Relaxed surfaces of PdBi2 (Pa-3)

Miller indices refer to the conventional cell with roughly a = 6.7 Å. A slab's termination, or an adsorbate's site, needn't be the most stable one. Unless it was free, the lattice is the bulk crystal's, which may come from another functional.

A (100) slab with CO added as an adsorbate (Bi16COPd8), relaxed in r2SCAN with the first 12 atoms held:
26
Lattice="6.7734 0 0 0 6.7734 0 0 0 26.3913" pbc="T T F"
Bi 2.356 1.634 6.381
Bi 1.03 5.021 6.381
Bi 5.747 0.361 7.524
Bi 4.413 3.748 7.524
Pd 0.196 2.793 7.897
Pd 3.19 6.18 7.897
Bi 2.336 1.633 9.503
Bi 1.051 5.02 9.503
Pd 6.633 0.63 10.205
Pd 3.527 4.017 10.205
Bi 5.925 3.11 11.113
Bi 4.235 6.497 11.113
Bi 2.572 3.291 12.778
Bi 0.795 6.651 12.803
Pd 3.333 0.737 13.563
Pd 0.039 4.075 13.602
Bi 4.365 5.128 14.459
Bi 5.818 1.654 14.637
Bi 2.496 1.297 16.129
Bi 0.765 4.624 16.2
Pd 3.34 3.805 16.64
Pd 6.752 0.464 17.026
Bi 4.273 6.127 17.702
Bi 5.608 2.909 17.872
C 0.685 0.171 18.818
O 1.036 6.739 19.885
